Relaxed structures from a DFT study of Cu substituting for Si at the coincidence interface of Si-terminated CoSi2(111) with β-Si3N4(0001)

They can include metastable forms and reference structures, such as a clean host or a free molecule. Learned potentials proposed many of the starting structures, and made any amorphous part.

A slab (Co20CuN32Si63), relaxed in r2SCAN with the first 26 atoms held:
116
Lattice="7.5171 0 0 -3.7586 6.51 0 0 0 38.84" pbc="T T F"
Si 0.153 2.648 15.513
N -0.004 4.341 15.516
Si -1.548 5.051 15.513
Si 1.383 5.323 15.513
N 2.367 0.247 15.559
N 6.115 1.93 15.559
N 2.783 4.335 15.559
N 0.917 2.176 16.954
N -2.339 4.626 16.954
N 1.41 6.22 16.954
Si 2.268 1.125 17.071
Si 5.404 1.406 17.071
N 3.755 2.171 17.07
Si 3.593 3.981 17.071
Si 0.194 2.171 18.574
Si -1.982 5.254 18.574
Si 1.775 5.597 18.574
Si 3.755 2.171 18.934
Co 1.993 0.845 19.334
Co 5.784 1.308 19.334
Co 3.487 4.359 19.334
Co -0.004 4.341 19.508
Si 7.513 0.001 20.088
Si 3.926 0.006 20.184
Si 1.795 3.105 20.184
Si 5.544 3.401 20.184
N -0.004 4.341 6.496
N 2.316 0.265 6.724
N 6.125 1.878 6.724
N 2.823 4.37 6.724
Si -0.029 2.67 6.978
Si -1.438 5.198 6.978
Si 1.456 5.154 6.978
Si 2.369 1.163 8.144
Si 5.32 1.474 8.144
Si 3.575 3.875 8.144
N 3.755 2.171 8.186
N 1.012 2.252 8.244
N -2.321 4.505 8.244
N 1.297 6.265 8.244
N 2.315 0.241 9.672
N 6.145 1.888 9.672
Si 0.178 2.627 9.723
N -0.004 4.341 9.678
N 2.804 4.382 9.672
Si -1.579 5.04 9.723
Si 1.389 5.355 9.723
Si 2.382 1.146 11.143
Si 5.329 1.494 11.143
N 3.755 2.171 11.148
Si 3.554 3.872 11.143
N 0.991 2.161 11.164
N -2.389 4.569 11.164
N 1.387 6.292 11.164
N 2.36 0.224 12.618
N 6.138 1.936 12.618
Si 0.191 2.637 12.618
N -0.004 4.341 12.608
N 2.766 4.352 12.618
Si -1.576 5.023 12.618
Si 1.374 5.361 12.618
Si 2.376 1.156 14.087
Si 5.322 1.484 14.087
N 0.975 2.151 14.074
N 3.755 2.171 14.099
Si 3.565 3.872 14.087
N -2.39 4.587 14.074
N 1.403 6.284 14.074
Si 1.887 1.031 21.677
Si 5.676 1.128 21.673
Si 3.699 4.359 21.67
Si -0.004 4.342 21.767
Co 3.808 0.009 22.441
Co 1.86 3.208 22.446
Co 5.597 3.302 22.447
Co 3.754 6.506 22.447
Si -0.036 2.167 23.219
Si 3.755 2.167 23.227
Si 1.89 5.4 23.232
Si -1.867 5.455 23.233
Si 3.763 0.003 24.74
Si 7.511 0 24.753
Si 1.869 3.247 24.752
Si 5.625 3.264 24.752
Co -0.015 2.17 25.504
Co 3.751 2.156 25.536
Co -1.867 5.441 25.538
Co 1.863 5.426 25.536
Si 3.756 4.343 26.248
Si 1.865 1.092 26.305
Si 5.634 1.084 26.303
Si -0.006 4.335 26.309
Si -0.012 2.17 27.734
Si 3.75 2.152 27.814
Si -1.867 5.437 27.818
Si 1.854 5.433 27.816
Co 3.753 4.34 28.519
Co 1.856 1.095 28.673
Co 5.64 1.091 28.671
Co -0.008 4.319 28.685
Si 1.968 3.307 29.271
Si 5.535 3.304 29.272
Si 3.75 6.407 29.267
Si 3.749 0 29.481
Cu -0.008 2.182 30.288
Si 3.751 4.351 30.86
Si 1.997 1.025 31.011
Si 5.503 1.025 31.008
Si -0.009 4.494 31.022
Co -0.009 0.025 31.522
Co -1.878 3.26 31.53
Co 1.862 3.26 31.528
Co 3.75 0.013 31.974
Si 3.75 2.265 32.33
Si -1.962 5.397 32.329
Si 1.945 5.397 32.328
